Computed properties of LiCaCl3 (R3c)

The starting structure is a guess, made by putting other elements into another crystal's structure, and relaxing or resizing it with learned potentials.

Method
Our DFT code relaxed the cell in r2SCAN, with our DFT code's soft PAW datasets, plane waves to 500 eV, Gaussian smearing of 0.02 eV. A copy was also relaxed with the hybrid HSE06 (our DFT code), PBEsol (our DFT code) and the machine-learned potential SevenNet-0.

Computing times, on virtual CPUs of a shared AMD EPYC server
Method | k-points | One run
r2SCAN (our DFT code) | 5×5×5 | 38 s on 1 CPU
PBEsol (our DFT code) | 5×5×5 | 26 s on 1 CPU
r2SCAN+D3(BJ)-ATM (our DFT code) | 5×5×5 | 49 s on 1 CPU
MS0 (VASP) | 5×5×5 | not given
DD-PBE0 (our DFT code) | 3×3×3 | 54 s on 1 CPU
HSE06 (our DFT code) | 3×3×3 | 61 s on 1 CPU
SevenNet-0 | n/a | under 1 s on 1 CPU
One run is the wall time to compute the 10-atom cell from scratch, at fixed geometry with those k-points, plus any analysis of its bands, orbitals and charges, which differs between methods. One run of DD-PBE0 (our DFT code) leaves out the run for its permittivity. Semilocal runs correct the energies, forces and stresses of HSE06 (our DFT code) for a coarse k-mesh, and a single run's time leaves them out.

The HSE06 k-mesh is coarse, which can put its gap about 0.05 eV off.

Structure
{"space_group": "R3c (No. 161, hexagonal axes)", "abc_angstrom": [6.669, 6.669, 18.192], "angles": [90, 90, 120], "sites": [["Li", "6a", 0, 0, 0.4978], ["Cl", "18b", 0.0103, 0.3696, 0.2652], ["Ca", "6a", 0, 0, 0.1985]]}

Li has 6 Cl at 2.49 to 2.77 Å; Ca has 6 Cl at 2.72 to 2.76 Å.

Properties
Property | Method and value
Band gap (eV) | r2SCAN gives 6.57, HSE06 gives 7.15, PBEsol gives 5.79
Formation energy (eV/atom) | r2SCAN gives −2.459, HSE06 gives −2.308, PBEsol gives −2.222, SevenNet-0 gives −2.226
Volume per atom (Å³) | r2SCAN gives 23.36, HSE06 gives 23.71, PBEsol gives 22.59, SevenNet-0 gives 24.13
Mean static permittivity | r2SCAN gives 8.6, PBEsol gives 8.4
Bulk modulus (GPa) | HSE06 gives 23, PBEsol gives 28, SevenNet-0 gives 18
Harmonic-mean electron mass (m_e) | HSE06 gives 0.426, PBEsol gives 0.437

In r2SCAN the valence edge is mainly Cl p.

Stability
At 0 K, r2SCAN finds no imaginary vibration at the zone centre.